Relaxed structures: P-62m Pd2Si(10-10) on C2/m In2Si2O7(010)

4 cells of Pd2Si(10-10) on 3 of In2Si2O7(010), with [1-21-3] along [101]; the film is strained by +2.9% and −1.7% in the plane and −0.7% along its normal. The learned potential PET-MAD placed the film on the substrate, for up to three pairs of terminations. DFT then relaxed up to 6 Å on each side of the interface, with the rest of the substrate held and the rest of the film rigid, and the same atoms of each slab alone.

The interface (30 In, 105 O, 72 Pd and 66 Si atoms), relaxed in r2SCAN+rVV10:
273
Lattice="3.2356 6.4791 0 -10.8768 6.4791 0 0 0 50.4" pbc="T T F"
O 0.711 1.803 6.587
O -6.887 4.679 6.585
O -2.183 4.679 6.585
O -5.461 8.283 6.587
O -0.757 8.283 6.587
O -8.356 11.158 6.585
In -5.441 3.241 6.696
In -0.737 3.241 6.696
In -6.909 9.721 6.696
O -8.525 6.48 7.689
O -3.821 6.48 7.689
O 0.883 6.48 7.689
Si -7.731 5.078 7.936
Si -3.026 5.078 7.936
Si 1.678 5.078 7.936
Si -9.32 7.881 7.936
Si -4.616 7.881 7.936
Si 0.088 7.881 7.936
O -1.916 2.439 8.211
O -4.26 4.042 8.211
O 0.444 4.042 8.211
O -8.089 8.919 8.211
O -3.385 8.919 8.211
O -5.728 10.521 8.211
O 0.632 1.422 9.29
O -6.808 5.057 9.291
O -2.104 5.057 9.291
O -5.54 7.901 9.29
O -0.836 7.901 9.29
O -8.276 11.536 9.291
In -5.44 3.241 9.786
In -0.736 3.241 9.786
In -6.909 9.72 9.786
In -0.001 0.001 10.702
In -6.173 6.48 10.702
In -1.469 6.48 10.702
O -1.404 1.713 11.056
O -4.771 4.766 11.057
O -0.067 4.766 11.057
O -7.577 8.192 11.056
O -2.873 8.192 11.056
O -6.239 11.245 11.057
Si -2.341 1.811 12.385
O -3.086 3.24 12.385
O 1.618 3.24 12.385
Si -3.831 4.668 12.385
Si 0.873 4.668 12.385
O -7.341 5.767 12.385
O -2.637 5.768 12.385
O 2.067 5.768 12.385
O -9.708 7.191 12.385
O -5.004 7.191 12.385
O -0.3 7.191 12.385
Si -8.514 8.29 12.385
Si -3.81 8.29 12.385
O -4.555 9.719 12.385
Si -5.3 11.147 12.385
O -1.419 1.716 13.731
O -4.754 4.764 13.731
O -0.05 4.764 13.731
O -7.592 8.195 13.731
O -2.888 8.195 13.731
O -6.222 11.243 13.731
In 0 0 14.045
In -6.173 6.479 14.045
In -1.468 6.479 14.045
In -5.438 3.24 15.035
In -0.734 3.24 15.035
In -6.907 9.719 15.035
O 0.685 1.524 15.349
O -6.857 4.955 15.349
O -2.153 4.955 15.349
O -5.488 8.003 15.349
O -0.784 8.003 15.349
O -8.326 11.434 15.349
O -1.903 2.528 16.695
O -4.27 3.951 16.695
O 0.434 3.951 16.695
Si -7.78 5.051 16.695
Si -3.076 5.051 16.695
Si 1.629 5.051 16.695
O -8.525 6.479 16.695
O -3.821 6.479 16.695
O 0.884 6.479 16.695
Si -9.27 7.908 16.695
Si -4.566 7.908 16.695
Si 0.138 7.908 16.695
O -8.075 9.007 16.695
O -3.371 9.007 16.695
O -5.738 10.43 16.695
O 0.685 1.524 18.041
O -6.857 4.955 18.041
O -2.153 4.955 18.041
O -5.488 8.003 18.041
O -0.784 8.003 18.041
O -8.326 11.434 18.041
In -5.438 3.24 18.355
In -0.734 3.24 18.355
In -6.907 9.719 18.355
In 0 0 19.346
In -6.173 6.479 19.346
In -1.468 6.479 19.346
O -1.419 1.716 19.659
O -4.754 4.764 19.659
O -0.05 4.764 19.659
O -7.592 8.195 19.659
O -2.888 8.195 19.659
O -6.222 11.243 19.659
Si -2.341 1.811 21.006
O -3.086 3.24 21.006
O 1.618 3.24 21.006
Si -3.831 4.668 21.006
Si 0.873 4.668 21.006
O -7.341 5.767 21.006
O -2.637 5.768 21.006
O 2.067 5.768 21.006
O -9.708 7.191 21.006
O -5.004 7.191 21.006
O -0.3 7.191 21.006
Si -8.514 8.29 21.006
Si -3.81 8.29 21.006
O -4.555 9.719 21.006
Si -5.3 11.147 21.006
O -4.747 4.763 22.34
O -7.609 8.199 22.347
O -2.895 8.155 22.341
O -6.251 11.252 22.327
O -1.419 1.712 22.36
O -0.057 4.738 22.351
In 0.016 0.031 22.685
In -6.17 6.485 22.678
In -1.451 6.455 22.673
In -2.231 9.681 23.591
In -6.978 9.76 23.615
In -0.78 3.21 23.705
O -6.902 4.789 23.759
O -2.188 4.84 23.862
O 2.461 4.976 23.89
O -0.885 8.014 24.056
O -5.665 8.066 24.058
O 0.482 1.51 24.245
O -8.464 6.519 24.618
O -3.927 6.484 24.73
Si -7.831 5.101 25.057
Si -3.203 5.099 25.112
O 0.746 6.51 25.242
Si -4.578 7.858 25.248
O -4.38 3.99 25.252
O 0.416 3.995 25.319
Si 1.596 5.146 25.27
Si -9.139 7.821 25.282
O -8.067 9.028 25.301
O -3.423 8.984 25.318
O -5.803 10.518 25.266
Si 0.034 7.932 25.412
O -2.012 2.565 25.476
O -6.929 5.278 26.366
O 2.565 5.157 26.537
O -2.385 5.285 26.472
O -5.218 7.725 26.765
O -0.932 7.938 26.776
In -5.717 3.62 26.858
In -0.926 3.828 26.91
O -9.411 7.547 26.886
In -7.035 10.013 26.929
Si -1.452 7.518 28.336
Si -5.147 7.261 28.38
Si -8.89 7.254 28.451
Pd -6.976 5.674 28.576
Pd -3.11 5.72 28.579
Pd -7.421 12.124 28.799
Pd 0.147 5.634 28.876
Si -1.468 0.913 28.976
Pd -8.886 9.843 29.03
Pd -5.439 9.973 29.089
Pd -1.427 3.357 29.331
Pd -4.98 3.613 29.275
Pd -3.493 8.137 29.826
Pd -7.079 8.036 29.949
Pd 0.437 1.549 30.207
Pd -0.093 8.153 30.19
Si -6.891 4.123 30.557
Si -3.199 4.22 30.616
Si -7.191 10.501 30.594
Si 0.391 4.02 30.678
Pd -8.69 5.949 30.862
Pd -5.169 6.132 30.859
Pd -1.778 6.225 31.072
Pd 1.83 6.182 31.129
Pd -5.333 9.169 31.986
Pd -1.94 9.248 32.038
Pd -1.52 2.716 32.083
Pd -8.798 9.188 32.096
Si -7.013 7.279 32.347
Si -3.551 7.332 32.349
Si -10.448 7.236 32.488
Si -0.016 7.277 32.47
Pd -6.925 4.909 32.798
Pd -3.423 4.9 32.836
Pd 0.121 4.865 32.834
Pd -7.172 11.339 32.811
Pd -3.28 2.319 34.278
Pd 0.248 2.319 34.278
Si -5.115 4.033 34.278
Si -1.587 4.033 34.278
Si 1.941 4.033 34.278
Pd -8.758 6.579 34.278
Pd -5.23 6.579 34.278
Pd -1.702 6.579 34.278
Pd 1.826 6.579 34.278
Pd -7.1 8.798 34.278
Pd -3.572 8.798 34.278
Si -5.408 10.512 34.278
Pd -6.913 4.885 35.749
Pd -3.385 4.885 35.749
Pd 0.144 4.885 35.749
Pd -7.205 11.364 35.749
Si 0.328 0.782 36.127
Si -7.021 7.261 36.127
Si -3.492 7.261 36.127
Si 0.036 7.261 36.127
Pd -1.526 2.754 36.467
Pd -8.874 9.233 36.467
Pd -5.346 9.233 36.467
Pd -1.818 9.233 36.467
Pd -8.728 5.994 37.65
Pd -5.2 5.994 37.65
Pd -1.672 5.994 37.65
Pd 1.857 5.994 37.65
Si -3.346 4.022 37.99
Si 0.182 4.022 37.99
Si -7.166 10.501 37.99
Si -3.638 10.501 37.99
Pd 0.29 1.646 38.368
Pd -7.059 8.125 38.368
Pd -3.531 8.125 38.368
Pd -0.003 8.125 38.368
Pd -5.089 3.343 39.837
Pd -1.561 3.343 39.837
Pd -6.959 5.557 39.827
Pd -3.431 5.557 39.827
Pd 0.097 5.557 39.827
Si -8.786 7.262 39.819
Si -5.258 7.262 39.819
Si -1.73 7.262 39.819
Si 1.798 7.262 39.819
Pd -8.909 9.822 39.837
Pd -5.381 9.822 39.837
Pd -7.252 12.036 39.827
Pd 0.303 1.626 41.28
Pd -7.046 8.105 41.28
Pd -3.518 8.105 41.28
Pd 0.01 8.105 41.28
Si -3.41 3.975 41.654
Si 0.118 3.975 41.654
Si -7.231 10.454 41.654
Si -3.702 10.454 41.654
Pd -8.741 5.925 42.007
Pd -5.213 5.925 42.007
Pd -1.685 5.925 42.007
Pd 1.843 5.925 42.007
Pd -1.442 2.16 43.358
Pd -8.79 8.64 43.358
Pd -5.262 8.64 43.358
Pd -1.734 8.64 43.358
Si -10.54 6.991 43.475
Si -7.012 6.991 43.475
Si -3.484 6.991 43.475
Si 0.044 6.991 43.475
Pd -6.931 4.595 43.843
Pd -3.403 4.595 43.843
Pd 0.125 4.595 43.843
Pd -7.223 11.074 43.843

The strained slab of P-62m Pd2Si(10-10) alone (72 Pd and 36 Si atoms), relaxed in r2SCAN+rVV10:
108
Lattice="3.2356 6.4791 0 -10.8768 6.4791 0 0 0 28.8" pbc="T T F"
Pd -6.956 5.835 6.796
Pd -3.541 5.843 6.795
Pd 0.101 5.835 6.797
Pd -7.363 12.322 6.796
Si -1.49 1.056 6.919
Si -8.828 7.427 6.885
Si -1.773 7.428 6.886
Si -5.311 7.534 6.918
Pd -5.104 3.506 7.116
Pd -8.924 9.984 7.114
Pd -1.576 3.548 7.225
Pd -5.398 10.027 7.224
Pd 0.278 1.75 8.302
Pd -7.136 8.232 8.309
Pd -3.544 8.229 8.301
Pd -0.08 8.233 8.308
Si -6.838 4.193 8.627
Si -3.412 4.198 8.622
Si 0.221 4.193 8.627
Si -7.233 10.676 8.622
Pd -8.778 6.089 9.01
Pd -1.723 6.092 9.011
Pd -5.262 6.19 9.081
Pd 1.794 6.192 9.082
Pd -1.562 2.76 10.222
Pd -5.383 9.239 10.222
Pd -8.922 9.307 10.217
Pd -1.866 9.306 10.217
Si 0.314 0.851 10.552
Si -7.084 7.326 10.554
Si -3.508 7.33 10.552
Si -0.028 7.326 10.554
Pd -6.966 4.935 10.9
Pd -3.421 4.94 10.898
Pd 0.089 4.935 10.899
Pd -7.242 11.419 10.898
Pd -3.322 2.377 12.385
Pd 0.206 2.377 12.385
Si -5.158 4.09 12.385
Si -1.63 4.09 12.385
Si 1.898 4.09 12.385
Pd -8.801 6.637 12.385
Pd -5.273 6.637 12.385
Pd -1.744 6.637 12.385
Pd 1.784 6.637 12.385
Pd -7.143 8.856 12.385
Pd -3.615 8.856 12.385
Si -5.45 10.57 12.385
Pd -6.955 4.943 13.857
Pd -3.427 4.943 13.857
Pd 0.101 4.943 13.857
Pd -7.248 11.422 13.857
Si 0.286 0.84 14.234
Si -7.063 7.319 14.234
Si -3.535 7.319 14.234
Si -0.007 7.319 14.234
Pd -1.568 2.812 14.575
Pd -8.917 9.291 14.575
Pd -5.389 9.291 14.575
Pd -1.861 9.291 14.575
Pd -8.771 6.052 15.757
Pd -5.242 6.052 15.757
Pd -1.714 6.052 15.757
Pd 1.814 6.052 15.757
Si -3.388 4.079 16.098
Si 0.14 4.079 16.098
Si -7.209 10.558 16.098
Si -3.681 10.559 16.098
Pd 0.247 1.704 16.475
Pd -7.102 8.183 16.475
Pd -3.574 8.183 16.475
Pd -0.046 8.183 16.475
Pd -5.131 3.4 17.945
Pd -1.603 3.4 17.945
Pd -7.002 5.615 17.934
Pd -3.474 5.615 17.934
Pd 0.054 5.615 17.934
Si -8.829 7.32 17.926
Si -5.301 7.32 17.926
Si -1.773 7.32 17.926
Si 1.755 7.32 17.926
Pd -8.952 9.88 17.945
Pd -5.424 9.88 17.945
Pd -7.295 12.094 17.934
Pd 0.26 1.684 19.388
Pd -7.089 8.163 19.388
Pd -3.561 8.163 19.388
Pd -0.032 8.163 19.388
Si -3.453 4.033 19.761
Si 0.075 4.033 19.761
Si -7.273 10.512 19.761
Si -3.745 10.512 19.761
Pd -8.784 5.983 20.114
Pd -5.256 5.983 20.114
Pd -1.728 5.983 20.114
Pd 1.8 5.983 20.114
Pd -1.484 2.218 21.465
Pd -8.833 8.697 21.465
Pd -5.305 8.697 21.465
Pd -1.777 8.697 21.465
Si -10.583 7.049 21.583
Si -7.055 7.049 21.583
Si -3.527 7.049 21.583
Si 0.001 7.049 21.583
Pd -6.973 4.653 21.95
Pd -3.445 4.653 21.95
Pd 0.083 4.653 21.95
Pd -7.266 11.132 21.95
